Relaxed point defects in B4C (Cm)

Each is one defect in a periodic cell, named by the atoms that it adds and removes. Nearby atoms may have rearranged, and its site needn't be the most stable one. Unless it was free, the lattice is the bulk crystal's, which may come from another functional.

Be in place of one B atom (B251BeC63, charge -1), loosely relaxed in r2SCAN:
315
Lattice="1.4597 0 13.2627 -10.6987 -8.3913 -4.4219 10.6987 -8.3913 4.4219" pbc="T T T"
B -8.322 -9.287 -3.061
B -8.322 -7.495 -3.06
B -5.333 -9.736 -2.142
B -5.332 -7.046 -2.143
B -4.495 -11.188 -1.639
B -8.915 -8.391 -1.579
B -4.495 -5.594 -1.639
B -6.291 -11.18 -1.512
B -6.29 -5.602 -1.513
C -5.139 -8.39 -1.383
Be -6.733 -8.387 -1.225
B -2.214 -11.179 -0.846
B -2.214 -5.602 -0.846
C -3.55 -11.186 -0.342
C -8.04 -8.392 -0.29
C -3.55 -5.596 -0.342
C -2.647 -13.984 -0.028
B -4.422 -8.392 -0.035
C -2.634 -8.392 -0.021
C -2.647 -2.799 -0.028
B 0.872 -15.346 0.528
B 0.873 -12.625 0.524
B -3.506 -12.544 0.521
B -3.508 -9.811 0.514
B 0.872 -9.753 0.522
B -7.9 -9.714 0.511
B -7.901 -7.069 0.511
B -3.508 -6.972 0.514
B 0.872 -7.029 0.521
B -3.506 -4.238 0.521
B 0.873 -4.157 0.524
B 0.871 -1.436 0.528
B -1.999 -14.884 1.337
B -1.997 -13.084 1.341
B 2.383 -12.092 1.345
B -6.381 -10.282 1.332
B 2.381 -10.29 1.342
B -1.994 -9.288 1.342
B -1.995 -7.494 1.342
B -6.381 -6.501 1.331
B 2.382 -6.492 1.342
B 2.382 -4.69 1.346
B -1.997 -3.698 1.341
B -1.999 -1.898 1.338
B -0.581 -15.873 1.425
B -0.572 -12.098 1.43
B -0.573 -10.28 1.431
B -4.958 -9.299 1.42
B -4.958 -7.484 1.42
B -0.573 -6.503 1.431
B -0.572 -4.685 1.43
B -0.581 -0.909 1.425
B 0.93 -15.362 2.276
B -3.433 -12.561 2.27
B 0.944 -12.613 2.273
B 5.323 -12.566 2.273
B -7.815 -9.767 2.266
B -3.437 -9.811 2.264
B 0.945 -9.766 2.27
B 5.32 -9.815 2.272
B -7.814 -7.016 2.265
B -3.437 -6.971 2.263
B 0.945 -7.016 2.27
B 5.32 -6.967 2.272
B -3.432 -4.22 2.27
B 0.944 -4.169 2.274
B 5.323 -4.216 2.273
B 0.93 -1.419 2.276
B -2.557 -13.985 2.787
B 1.82 -11.189 2.789
B -2.559 -8.391 2.786
B 6.196 -8.391 2.788
B 1.82 -5.593 2.79
B -2.557 -2.797 2.787
B 0.023 -11.188 2.9
B -4.357 -8.391 2.894
B 4.399 -8.391 2.901
B 0.023 -5.594 2.9
C 1.071 -13.983 3.102
C -3.303 -11.188 3.095
C 5.45 -11.188 3.098
C -7.681 -8.391 3.1
C 1.071 -8.391 3.096
C -3.303 -5.594 3.094
C 5.45 -5.594 3.098
C 1.071 -2.798 3.103
B -0.268 -13.99 3.58
B -4.65 -11.175 3.559
B 4.107 -11.202 3.575
B -9.025 -8.391 3.558
B -0.275 -8.391 3.568
B 8.486 -8.391 3.577
B -4.65 -5.607 3.558
B 4.107 -5.58 3.575
B -0.268 -2.792 3.581
C -1.611 -13.987 4.079
C -5.984 -11.186 4.078
C 2.768 -11.19 4.08
C -1.61 -8.391 4.08
C 7.145 -8.391 4.079
C -5.984 -5.597 4.078
C 2.768 -5.593 4.079
C -1.611 -2.796 4.079
B 1.948 -13.993 4.427
C 3.681 -13.994 4.399
B -2.435 -11.188 4.416
C -0.7 -11.189 4.393
B 6.319 -11.191 4.419
B -6.812 -8.391 4.417
C -5.077 -8.391 4.393
B 1.942 -8.392 4.418
C 3.677 -8.392 4.393
B -2.435 -5.594 4.416
C -0.7 -5.594 4.393
B 6.319 -5.592 4.419
B 1.948 -2.79 4.427
C 3.681 -2.789 4.399
B -1.56 -12.625 4.941
B 2.819 -12.556 4.943
B -5.937 -9.826 4.943
B -1.56 -9.752 4.943
B 2.817 -9.83 4.942
B 7.192 -9.754 4.942
B -5.936 -6.957 4.943
B -1.561 -7.031 4.943
B 2.817 -6.953 4.942
B 7.191 -7.029 4.942
B -1.559 -4.158 4.941
B 2.819 -4.228 4.943
B -0.054 -15.879 5.764
B 4.324 -13.088 5.766
B -3.003 -12.098 5.849
B -0.049 -12.088 5.762
B -0.052 -10.288 5.763
B -4.427 -9.291 5.763
B 4.326 -9.292 5.761
B -4.427 -7.491 5.763
B 4.326 -7.491 5.762
B -3.004 -6.502 5.85
B -0.051 -6.494 5.762
B -3.003 -4.684 5.849
B -0.049 -4.694 5.763
B 4.324 -3.695 5.766
B -0.054 -0.902 5.764
B 1.368 -14.886 5.858
B 1.373 -13.074 5.856
B 5.748 -12.099 5.852
B -3.004 -10.28 5.85
B 5.749 -10.281 5.851
B -7.38 -9.3 5.852
B 1.374 -9.301 5.851
B -7.38 -7.483 5.852
B 1.373 -7.482 5.851
B 5.749 -6.502 5.851
B 5.748 -4.684 5.853
B 1.374 -3.709 5.856
B 1.367 -1.897 5.859
B -1.487 -12.612 6.689
B 2.89 -12.562 6.693
B -5.864 -9.813 6.693
B -1.488 -9.766 6.692
B 2.891 -9.814 6.691
B 7.265 -9.766 6.691
B -5.864 -6.969 6.693
B -1.488 -7.016 6.691
B 2.891 -6.968 6.691
B 7.265 -7.016 6.691
B -1.487 -4.17 6.69
B 2.889 -4.22 6.693
B 3.762 -13.99 7.207
B -0.613 -11.189 7.208
B -4.987 -8.391 7.21
B 3.765 -8.391 7.208
B -0.613 -5.593 7.208
B 3.761 -2.794 7.208
B 1.966 -13.983 7.323
B -2.41 -11.193 7.319
B 6.345 -11.189 7.322
B -6.784 -8.391 7.325
B 1.97 -8.392 7.321
B 10.692 -8.391 7.314
B -2.41 -5.59 7.319
B 6.345 -5.594 7.322
B 1.966 -2.801 7.323
C -1.36 -13.985 7.519
C -5.734 -11.186 7.522
C 3.023 -11.185 7.519
C -1.356 -8.391 7.517
C 7.392 -8.391 7.517
C -5.734 -5.596 7.521
C 3.023 -5.597 7.519
C -1.36 -2.797 7.519
B 1.678 -11.197 7.986
B -2.696 -8.391 8.004
B 6.05 -8.391 7.993
B 1.678 -5.585 7.986
C 0.34 -11.191 8.497
C -4.036 -8.391 8.497
C 4.713 -8.392 8.501
C 0.34 -5.592 8.497
B -0.487 -13.987 8.839
C 1.246 -13.985 8.816
B -4.864 -11.181 8.845
C -3.128 -11.198 8.809
B 3.89 -11.19 8.84
C 5.623 -11.19 8.816
C -7.507 -8.391 8.82
B -0.48 -8.391 8.836
C 1.254 -8.391 8.814
B 8.258 -8.391 8.843
C 9.987 -8.391 8.814
B -4.864 -5.601 8.845
C -3.128 -5.584 8.809
B 3.89 -5.593 8.84
C 5.623 -5.592 8.816
B -0.487 -2.796 8.839
C 1.246 -2.797 8.816
B 0.387 -15.423 9.363
B -3.993 -12.624 9.363
B 0.386 -12.55 9.364
B 4.763 -12.629 9.363
B -3.973 -9.756 9.365
B 0.392 -9.828 9.36
B 4.763 -9.753 9.364
B 9.133 -9.826 9.367
B -3.973 -7.026 9.364
B 0.393 -6.955 9.361
B 4.762 -7.029 9.364
B 9.133 -6.956 9.366
B -3.993 -4.158 9.363
B 0.386 -4.233 9.364
B 4.763 -4.154 9.364
B 0.387 -1.359 9.363
B 1.896 -14.886 10.184
B 1.895 -13.086 10.184
B -2.48 -12.095 10.179
B 6.272 -12.089 10.184
B -2.471 -10.3 10.168
B 6.27 -10.289 10.185
B 1.9 -9.291 10.182
B 1.9 -7.491 10.183
B -2.47 -6.482 10.167
B 6.27 -6.493 10.185
B -2.48 -4.687 10.178
B 6.272 -4.693 10.185
B 1.895 -3.696 10.184
B 1.896 -1.896 10.184
B -1.057 -14.896 10.271
B -1.058 -13.08 10.271
B 3.319 -12.099 10.272
B -5.422 -10.271 10.29
B 3.32 -10.281 10.272
B -1.052 -9.303 10.265
B 7.69 -9.3 10.275
B -1.053 -7.48 10.265
B 7.69 -7.483 10.276
B -5.421 -6.512 10.29
B 3.32 -6.502 10.272
B 3.319 -4.684 10.273
B -1.057 -3.703 10.271
B -1.057 -1.887 10.272
B 0.459 -15.408 11.112
B 0.459 -12.562 11.113
B 4.835 -12.613 11.114
B 0.462 -9.813 11.11
B 4.834 -9.766 11.113
B 9.206 -9.813 11.115
B 0.462 -6.969 11.11
B 4.834 -7.016 11.113
B 9.207 -6.969 11.115
B 0.459 -4.22 11.113
B 4.835 -4.169 11.115
B 0.459 -1.374 11.112
B 1.334 -13.986 11.631
B 5.709 -11.188 11.631
B 1.336 -8.391 11.628
B 10.083 -8.391 11.632
B 5.709 -5.594 11.631
B 1.334 -2.796 11.631
B -0.463 -13.986 11.743
B 3.913 -11.19 11.743
B -0.461 -8.392 11.745
B 8.285 -8.391 11.745
B 3.913 -5.594 11.743
B -0.463 -2.797 11.743
C 0.589 -11.187 11.938
C 4.964 -8.391 11.939
C 0.589 -5.595 11.938
B 3.623 -13.99 12.422
B 7.996 -11.192 12.419
B 3.621 -8.391 12.416
B 7.996 -5.59 12.419
B 3.623 -2.792 12.422
C 2.283 -13.987 12.923
C 6.656 -11.187 12.922
C 2.284 -8.391 12.922
C 11.035 -8.392 12.92
C 6.656 -5.595 12.922
C 2.283 -2.796 12.924
C 3.193 -11.19 13.237
C 7.565 -8.391 13.237
C 3.193 -5.592 13.237
B 1.458 -11.189 13.26
B 5.832 -8.391 13.262
B 1.458 -5.593 13.26
B 1.459 0 13.259
B 6.706 -9.828 13.785
B 6.706 -6.955 13.785
B 8.216 -9.292 14.604
B 8.216 -7.49 14.605
B 5.267 -13.082 14.7
B 5.263 -9.3 14.694
B 5.263 -7.482 14.694
B 5.267 -3.701 14.7
C 11.287 -8.391 16.359

Be in place of one B atom (B251BeC63, charge +1), relaxed in r2SCAN:
315
Lattice="1.4597 0 13.2627 -10.6987 -8.3913 -4.4219 10.6987 -8.3913 4.4219" pbc="T T T"
B -8.341 -9.305 -3.094
B -8.34 -7.477 -3.094
B -5.4 -9.768 -2.114
B -5.401 -7.015 -2.113
Be -6.947 -8.392 -1.977
B -4.505 -11.193 -1.616
B -8.861 -8.391 -1.61
B -4.504 -5.59 -1.617
B -6.294 -11.21 -1.499
B -6.293 -5.572 -1.499
C -5.336 -8.392 -1.301
B -2.214 -11.187 -0.839
B -2.213 -5.595 -0.839
C -7.819 -8.391 -0.361
C -3.556 -11.188 -0.337
C -3.556 -5.595 -0.337
C -2.642 -13.986 -0.026
B -0.003 -11.186 -0.001
B -4.46 -8.391 0.007
C -2.68 -8.392 -0.043
B -0.003 -5.595 -0.001
C -2.642 -2.798 -0.026
B 0.862 -15.331 0.518
B -3.504 -12.551 0.525
B 0.87 -12.62 0.524
B -3.524 -9.821 0.518
B 0.871 -9.75 0.524
B -7.814 -9.735 0.483
B -7.816 -7.047 0.482
B -3.523 -6.961 0.518
B 0.869 -7.032 0.525
B -3.505 -4.232 0.526
B 0.871 -4.163 0.523
B 0.861 -1.451 0.519
B -1.993 -14.884 1.346
B -1.993 -13.084 1.342
B 2.377 -12.086 1.345
B -6.359 -10.291 1.349
B 2.381 -10.286 1.344
B -2.007 -9.29 1.332
B -2.007 -7.493 1.331
B -6.359 -6.492 1.348
B 2.381 -6.497 1.344
B 2.377 -4.696 1.345
B -1.993 -3.699 1.342
B -1.992 -1.898 1.346
B -0.563 -15.87 1.44
B -0.573 -12.097 1.433
B -0.578 -10.278 1.43
B -4.96 -9.308 1.436
B -4.96 -7.475 1.437
B -0.579 -6.504 1.429
B -0.573 -4.686 1.433
B -0.563 -0.913 1.44
B 0.948 -15.35 2.278
B -3.429 -12.562 2.273
B 0.943 -12.607 2.273
B 5.324 -12.559 2.277
B -7.793 -9.759 2.258
B -3.433 -9.814 2.267
B 0.942 -9.764 2.273
B 5.322 -9.812 2.275
B -7.794 -7.024 2.258
B -3.432 -6.969 2.266
B 0.941 -7.018 2.274
B 5.323 -6.97 2.274
B -3.43 -4.22 2.274
B 0.944 -4.175 2.272
B 5.323 -4.224 2.278
B 0.948 -1.432 2.279
B -2.553 -13.984 2.79
B 1.819 -11.186 2.792
B -2.562 -8.392 2.783
B 6.197 -8.392 2.791
B 1.819 -5.597 2.792
B -2.553 -2.798 2.79
B 0.021 -11.187 2.904
B -4.359 -8.391 2.9
B 4.4 -8.391 2.905
B 0.02 -5.594 2.904
C 1.079 -13.985 3.098
C -3.304 -11.187 3.096
C 5.45 -11.188 3.101
C -7.67 -8.391 3.093
C 1.072 -8.391 3.1
C -3.304 -5.596 3.096
C 5.45 -5.595 3.101
C 1.079 -2.798 3.098
B -0.263 -13.97 3.588
B -4.646 -11.189 3.572
B 4.108 -11.177 3.583
B -9.015 -8.392 3.567
B -0.271 -8.391 3.574
B 8.484 -8.391 3.568
B -4.646 -5.593 3.572
B 4.108 -5.606 3.583
B -0.263 -2.813 3.589
C -1.605 -13.983 4.081
C -5.984 -11.189 4.08
C 2.767 -11.187 4.082
C -1.613 -8.391 4.074
C 7.149 -8.391 4.08
C -5.984 -5.594 4.08
C 2.767 -5.595 4.082
C -1.605 -2.799 4.082
B 1.962 -13.989 4.414
C 3.686 -13.978 4.393
B -2.435 -11.187 4.418
C -0.701 -11.188 4.396
B 6.323 -11.186 4.422
B -6.808 -8.391 4.419
C -5.076 -8.392 4.394
B 1.945 -8.391 4.42
C 3.678 -8.392 4.397
B -2.435 -5.595 4.418
C -0.701 -5.596 4.395
B 6.323 -5.595 4.422
B 1.962 -2.792 4.414
C 3.686 -2.805 4.393
B -1.561 -12.623 4.946
B 2.82 -12.548 4.944
B -5.936 -9.829 4.942
B -1.559 -9.752 4.941
B 2.818 -9.826 4.946
B 7.199 -9.751 4.945
B -5.935 -6.954 4.941
B -1.56 -7.031 4.942
B 2.819 -6.957 4.945
B 7.197 -7.032 4.946
B -1.559 -4.16 4.945
B 2.818 -4.235 4.945
B -0.042 -15.883 5.761
B 1.396 -14.919 5.827
B 1.378 -13.089 5.846
B 4.332 -13.082 5.766
B -0.048 -12.094 5.762
B -0.047 -10.289 5.762
B -4.424 -9.292 5.761
B 4.329 -9.292 5.766
B -4.424 -7.491 5.761
B 4.329 -7.491 5.765
B -0.047 -6.494 5.762
B -0.047 -4.689 5.762
B 1.378 -3.694 5.845
B 4.332 -3.7 5.766
B 1.396 -1.864 5.829
B -0.042 -0.899 5.761
B -3.005 -12.096 5.854
B 5.752 -12.095 5.856
B -3.003 -10.279 5.852
B 5.753 -10.277 5.856
B -7.38 -9.301 5.851
B 1.374 -9.3 5.853
B -7.38 -7.482 5.852
B 1.375 -7.482 5.853
B -3.003 -6.504 5.852
B 5.753 -6.505 5.855
B -3.004 -4.686 5.854
B 5.753 -4.688 5.856
B -1.487 -12.61 6.696
B 2.891 -12.567 6.692
B -5.861 -9.814 6.69
B -1.483 -9.766 6.69
B 2.891 -9.814 6.695
B 7.271 -9.765 6.695
B -5.86 -6.968 6.689
B -1.484 -7.016 6.691
B 2.892 -6.968 6.694
B 7.27 -7.017 6.696
B -1.485 -4.172 6.694
B 2.891 -4.215 6.693
B 3.766 -13.988 7.21
B -0.608 -11.189 7.21
B -4.985 -8.392 7.206
B 3.767 -8.392 7.213
B -0.607 -5.594 7.21
B 3.766 -2.796 7.21
B 1.972 -13.997 7.314
B -2.405 -11.184 7.323
B 6.348 -11.187 7.326
B -6.778 -8.391 7.315
B 1.969 -8.391 7.325
B 10.722 -8.39 7.34
B -2.405 -5.597 7.323
B 6.348 -5.594 7.326
B 1.972 -2.785 7.314
C -1.358 -13.986 7.519
C -5.732 -11.185 7.521
C 3.02 -11.192 7.518
C -1.354 -8.392 7.518
C 7.399 -8.391 7.522
C -5.732 -5.597 7.52
C 3.02 -5.59 7.518
C -1.357 -2.796 7.519
B 1.678 -11.188 7.995
B -2.697 -8.391 7.983
B 6.055 -8.391 7.997
B 1.677 -5.596 7.995
C 0.339 -11.188 8.502
C -4.037 -8.391 8.505
C 4.716 -8.391 8.504
C 0.338 -5.595 8.502
B -0.487 -13.984 8.84
C 1.248 -13.989 8.812
B -4.866 -11.181 8.838
C -3.131 -11.18 8.822
B 3.889 -11.189 8.841
C 5.624 -11.189 8.818
B -9.231 -8.391 8.838
C -7.503 -8.392 8.808
B -0.488 -8.391 8.842
C 1.243 -8.392 8.817
B 8.268 -8.391 8.842
C 10.001 -8.392 8.821
B -4.866 -5.6 8.838
C -3.131 -5.603 8.822
B 3.889 -5.593 8.841
C 5.624 -5.595 8.818
B -0.487 -2.798 8.84
C 1.248 -2.795 8.812
B 0.386 -15.422 9.363
B -3.998 -12.619 9.369
B 4.762 -12.625 9.365
B 0.389 -12.549 9.363
B -3.976 -9.754 9.358
B 0.384 -9.829 9.367
B 4.765 -9.753 9.366
B 9.143 -9.83 9.367
B -3.977 -7.028 9.358
B 0.386 -6.954 9.366
B 4.763 -7.03 9.367
B 9.144 -6.952 9.367
B -3.998 -4.164 9.368
B 0.387 -4.234 9.364
B 4.764 -4.157 9.365
B 0.388 -1.361 9.362
B 1.896 -14.886 10.183
B 1.897 -13.085 10.183
B -2.481 -12.078 10.192
B 6.273 -12.09 10.185
B -2.482 -10.271 10.202
B 6.275 -10.289 10.187
B 1.894 -9.292 10.187
B 1.895 -7.491 10.187
B -2.482 -6.511 10.201
B 6.275 -6.494 10.187
B -2.481 -4.705 10.191
B 6.274 -4.693 10.185
B 1.896 -3.698 10.183
B 1.897 -1.898 10.183
B -1.058 -14.895 10.273
B -1.056 -13.073 10.275
B 3.319 -12.098 10.274
B -5.421 -10.282 10.281
B 3.319 -10.28 10.276
B -1.055 -9.297 10.278
B 7.7 -9.301 10.274
B -1.055 -7.485 10.278
B 7.7 -7.481 10.275
B -5.42 -6.501 10.279
B 3.318 -6.503 10.276
B 3.32 -4.684 10.275
B -1.057 -3.709 10.275
B -1.058 -1.888 10.274
B 0.46 -15.408 11.115
B 0.46 -12.561 11.113
B 4.837 -12.609 11.115
B 0.458 -9.815 11.117
B 4.839 -9.766 11.116
B 9.218 -9.813 11.115
B 0.459 -6.968 11.116
B 4.837 -7.017 11.117
B 9.219 -6.969 11.114
B 0.459 -4.221 11.114
B 4.838 -4.173 11.114
B 0.461 -1.375 11.114
B 1.333 -13.985 11.629
B 5.713 -11.191 11.633
B 1.333 -8.392 11.635
B 10.095 -8.391 11.632
B 5.713 -5.593 11.633
B 1.333 -2.798 11.629
B -0.463 -13.985 11.744
B 3.915 -11.187 11.747
B -0.468 -8.391 11.744
B 8.296 -8.391 11.745
B 3.915 -5.594 11.747
B -0.462 -2.796 11.745
C 0.586 -11.19 11.942
C 4.965 -8.391 11.942
C 0.587 -5.593 11.941
B 3.617 -13.969 12.394
B 7.998 -11.186 12.413
B 3.621 -8.391 12.416
B 7.997 -5.596 12.413
B 3.617 -2.814 12.394
C 2.285 -13.982 12.921
C 6.661 -11.197 12.929
C 2.282 -8.391 12.923
C 11.044 -8.391 12.923
C 6.66 -5.586 12.929
C 2.285 -2.8 12.921
C 3.191 -11.187 13.238
C 7.571 -8.392 13.238
C 3.191 -5.596 13.238
B 5.836 -8.391 13.262
B 6.709 -9.829 13.789
B 6.71 -6.954 13.788
B 8.218 -9.292 14.608
B 8.219 -7.491 14.608
B 5.257 -13.076 14.707
B 5.264 -9.3 14.696
B 5.264 -7.483 14.696
B 5.256 -3.707 14.707
C 11.294 -8.391 16.369

Be in place of one B atom (B251BeC63, atomic moments summing to 0.6 μB), relaxed in r2SCAN:
315
Lattice="1.4597 0 13.2627 -10.6987 -8.3913 -4.4219 10.6987 -8.3913 4.4219" pbc="T T T"
B -8.331 -9.292 -3.066
B -8.33 -7.491 -3.066
B -5.366 -9.758 -2.128
B -5.367 -7.024 -2.127
Be -6.911 -8.392 -1.731
B -4.498 -11.193 -1.625
B -8.908 -8.391 -1.572
B -4.498 -5.59 -1.625
B -6.29 -11.195 -1.499
B -6.289 -5.586 -1.499
C -5.203 -8.391 -1.362
B -2.211 -11.185 -0.841
B -2.211 -5.597 -0.841
C -3.551 -11.188 -0.339
C -7.917 -8.391 -0.344
C -3.551 -5.594 -0.339
C -2.644 -13.986 -0.026
B -0.001 -11.187 -0.001
B -4.427 -8.391 -0.018
C -2.654 -8.392 -0.03
B -0.001 -5.594 -0.001
C -2.644 -2.798 -0.025
B 0.87 -15.339 0.526
B 0.871 -12.622 0.526
B -3.504 -12.549 0.524
B -3.512 -9.819 0.517
B 0.873 -9.752 0.524
B -7.854 -9.718 0.487
B -7.856 -7.064 0.488
B -3.51 -6.964 0.516
B 0.871 -7.03 0.525
B -3.506 -4.234 0.525
B 0.873 -4.16 0.525
B 0.868 -1.444 0.528
B -1.996 -14.885 1.343
B -1.994 -13.085 1.343
B 2.38 -12.09 1.348
B -6.37 -10.285 1.334
B 2.382 -10.289 1.344
B -1.999 -9.29 1.339
B -1.998 -7.494 1.339
B -6.37 -6.498 1.334
B 2.382 -6.495 1.345
B 2.38 -4.693 1.347
B -1.995 -3.699 1.343
B -1.995 -1.899 1.342
B -0.572 -15.871 1.432
B -0.573 -12.097 1.433
B -0.574 -10.278 1.431
B -4.96 -9.302 1.419
B -4.959 -7.48 1.42
B -0.575 -6.503 1.431
B -0.572 -4.685 1.433
B -0.573 -0.911 1.432
B 0.934 -15.357 2.28
B -3.43 -12.562 2.272
B 0.943 -12.61 2.276
B 5.325 -12.562 2.276
B -7.802 -9.761 2.256
B -3.435 -9.811 2.264
B 0.945 -9.765 2.272
B 5.322 -9.814 2.275
B -7.804 -7.021 2.257
B -3.434 -6.971 2.263
B 0.943 -7.017 2.273
B 5.323 -6.969 2.274
B -3.432 -4.22 2.273
B 0.944 -4.172 2.274
B 5.323 -4.22 2.278
B 0.933 -1.425 2.282
B -2.555 -13.985 2.79
B 1.82 -11.188 2.792
B -2.561 -8.392 2.785
B 6.198 -8.392 2.79
B 1.82 -5.595 2.792
B -2.554 -2.798 2.79
B 0.022 -11.187 2.903
B -4.36 -8.391 2.892
B 4.4 -8.391 2.905
B 0.022 -5.594 2.903
C 1.074 -13.984 3.102
C -3.304 -11.187 3.095
C 5.45 -11.188 3.102
C -7.674 -8.391 3.095
C 1.072 -8.391 3.1
C -3.304 -5.596 3.095
C 5.449 -5.595 3.101
C 1.074 -2.798 3.102
B -0.265 -13.98 3.588
B -4.65 -11.182 3.565
B 4.107 -11.189 3.583
B -9.019 -8.391 3.56
B -0.273 -8.391 3.573
B 8.487 -8.391 3.573
B -4.65 -5.6 3.564
B 4.107 -5.594 3.582
B -0.265 -2.803 3.588
C -1.608 -13.985 4.082
C -5.985 -11.187 4.079
C 2.767 -11.188 4.082
C -1.612 -8.391 4.078
C 7.148 -8.391 4.08
C -5.985 -5.596 4.079
C 2.767 -5.594 4.082
C -1.608 -2.797 4.082
B 1.956 -13.993 4.421
C 3.684 -13.989 4.398
B -2.436 -11.187 4.418
C -0.701 -11.189 4.395
B 6.321 -11.188 4.423
B -6.81 -8.391 4.417
C -5.077 -8.392 4.393
B 1.944 -8.391 4.422
C 3.677 -8.392 4.397
B -2.436 -5.594 4.418
C -0.701 -5.594 4.394
B 6.321 -5.594 4.422
B 1.956 -2.789 4.421
C 3.685 -2.795 4.398
B -1.562 -12.624 4.945
B 2.82 -12.553 4.944
B -5.937 -9.827 4.943
B -1.559 -9.752 4.942
B 2.817 -9.828 4.946
B 7.196 -9.752 4.945
B -5.936 -6.955 4.942
B -1.561 -7.03 4.943
B 2.818 -6.955 4.945
B 7.194 -7.031 4.946
B -1.56 -4.159 4.944
B 2.818 -4.229 4.945
B -0.045 -15.882 5.762
B 1.385 -14.902 5.841
B 4.328 -13.085 5.766
B -0.048 -12.092 5.763
B -0.049 -10.289 5.762
B -4.426 -9.292 5.762
B 4.327 -9.292 5.765
B -4.425 -7.491 5.762
B 4.328 -7.491 5.765
B -0.049 -6.494 5.762
B -0.047 -4.691 5.762
B 4.327 -3.697 5.766
B 1.386 -1.88 5.841
B -0.045 -0.901 5.762
B 1.376 -13.081 5.851
B -3.005 -12.096 5.853
B 5.749 -12.097 5.855
B -3.003 -10.278 5.852
B 5.752 -10.278 5.855
B -7.38 -9.3 5.852
B 1.373 -9.3 5.854
B -7.38 -7.482 5.853
B 1.374 -7.482 5.854
B -3.004 -6.503 5.852
B 5.751 -6.503 5.855
B -3.004 -4.686 5.853
B 5.75 -4.685 5.855
B 1.376 -3.701 5.851
B -1.487 -12.61 6.694
B 2.891 -12.564 6.692
B -5.863 -9.813 6.692
B -1.485 -9.766 6.691
B 2.891 -9.814 6.695
B 7.269 -9.766 6.695
B -5.861 -6.969 6.692
B -1.486 -7.016 6.692
B 2.892 -6.968 6.694
B 7.267 -7.016 6.696
B -1.485 -4.171 6.693
B 2.89 -4.218 6.693
B 3.764 -13.99 7.205
B -0.61 -11.189 7.209
B -4.985 -8.391 7.209
B 3.767 -8.392 7.212
B -0.609 -5.594 7.209
B 3.764 -2.793 7.206
B 1.97 -13.99 7.317
B -2.407 -11.187 7.322
B 6.347 -11.188 7.325
B -6.78 -8.391 7.321
B 1.97 -8.391 7.325
B 10.698 -8.39 7.326
B -2.407 -5.594 7.322
B 6.347 -5.593 7.325
B 1.97 -2.792 7.317
C -1.359 -13.986 7.52
C -5.733 -11.185 7.523
C 3.022 -11.189 7.52
C -1.355 -8.391 7.519
C 7.395 -8.391 7.521
C -5.733 -5.597 7.523
C 3.022 -5.594 7.521
C -1.358 -2.796 7.52
B 1.678 -11.194 7.991
B -2.697 -8.391 7.993
B 6.052 -8.391 7.996
B 1.677 -5.589 7.991
C 0.339 -11.189 8.5
C -4.036 -8.391 8.504
C 4.714 -8.391 8.504
C 0.339 -5.593 8.5
B -0.487 -13.985 8.841
C 1.247 -13.988 8.814
B -4.867 -11.18 8.844
C -3.131 -11.189 8.817
B 3.89 -11.189 8.842
C 5.624 -11.19 8.818
B -9.231 -8.391 8.838
C -7.499 -8.392 8.82
B -0.484 -8.391 8.841
C 1.248 -8.392 8.817
B 8.263 -8.391 8.844
C 9.993 -8.392 8.818
B -4.868 -5.601 8.844
C -3.131 -5.595 8.816
B 3.89 -5.593 8.842
C 5.624 -5.594 8.818
B -0.487 -2.796 8.841
C 1.247 -2.796 8.814
B 0.386 -15.423 9.363
B -3.998 -12.621 9.369
B 4.762 -12.627 9.365
B 0.388 -12.55 9.364
B -3.973 -9.757 9.36
B 0.388 -9.829 9.365
B 4.764 -9.753 9.367
B 9.138 -9.827 9.368
B -3.974 -7.025 9.361
B 0.389 -6.954 9.364
B 4.762 -7.03 9.368
B 9.14 -6.955 9.367
B -3.997 -4.162 9.368
B 0.387 -4.233 9.365
B 4.764 -4.155 9.364
B 0.388 -1.36 9.363
B 1.896 -14.886 10.184
B 1.897 -13.086 10.184
B -2.481 -12.087 10.187
B 6.273 -12.09 10.185
B -2.474 -10.287 10.185
B 6.274 -10.289 10.187
B 1.897 -9.292 10.186
B 1.897 -7.491 10.186
B -2.475 -6.496 10.185
B 6.273 -6.494 10.188
B -2.48 -4.695 10.186
B 6.273 -4.693 10.185
B 1.896 -3.697 10.184
B 1.897 -1.897 10.184
B -1.057 -14.895 10.274
B -1.056 -13.076 10.275
B 3.319 -12.098 10.274
B -5.418 -10.274 10.293
B 3.32 -10.28 10.276
B -1.054 -9.3 10.274
B 7.695 -9.3 10.275
B -1.053 -7.483 10.274
B 7.695 -7.482 10.276
B -5.418 -6.508 10.293
B 3.319 -6.502 10.276
B 3.32 -4.684 10.275
B -1.057 -3.706 10.275
B -1.057 -1.887 10.275
B 0.46 -15.408 11.115
B 0.461 -12.562 11.114
B 4.836 -12.611 11.116
B 0.46 -9.813 11.115
B 4.837 -9.766 11.116
B 9.213 -9.813 11.115
B 0.461 -6.969 11.114
B 4.836 -7.016 11.117
B 9.215 -6.969 11.114
B 0.46 -4.22 11.115
B 4.838 -4.171 11.115
B 0.461 -1.374 11.114
B 1.334 -13.986 11.631
B 5.712 -11.19 11.633
B 1.334 -8.392 11.633
B 10.09 -8.391 11.631
B 5.712 -5.593 11.633
B 1.334 -2.797 11.631
B -0.463 -13.984 11.745
B 3.914 -11.188 11.746
B -0.464 -8.391 11.746
B 8.291 -8.39 11.745
B 3.914 -5.593 11.746
B -0.463 -2.797 11.745
C 0.59 -11.188 11.941
C 4.965 -8.391 11.942
C 0.59 -5.594 11.94
B 3.619 -13.979 12.408
B 7.997 -11.188 12.416
B 3.622 -8.391 12.417
B 7.997 -5.594 12.416
B 3.619 -2.803 12.408
C 2.284 -13.985 12.925
C 6.658 -11.193 12.927
C 2.284 -8.391 12.923
C 11.041 -8.391 12.921
C 6.658 -5.589 12.927
C 2.284 -2.797 12.925
C 3.193 -11.19 13.239
C 7.569 -8.392 13.238
C 3.193 -5.594 13.239
B 5.835 -8.391 13.264
B 6.707 -9.828 13.789
B 6.709 -6.954 13.788
B 8.218 -9.292 14.607
B 8.219 -7.491 14.607
B 5.262 -13.081 14.71
B 5.264 -9.3 14.697
B 5.265 -7.482 14.697
B 5.261 -3.701 14.709
C 11.293 -8.391 16.366
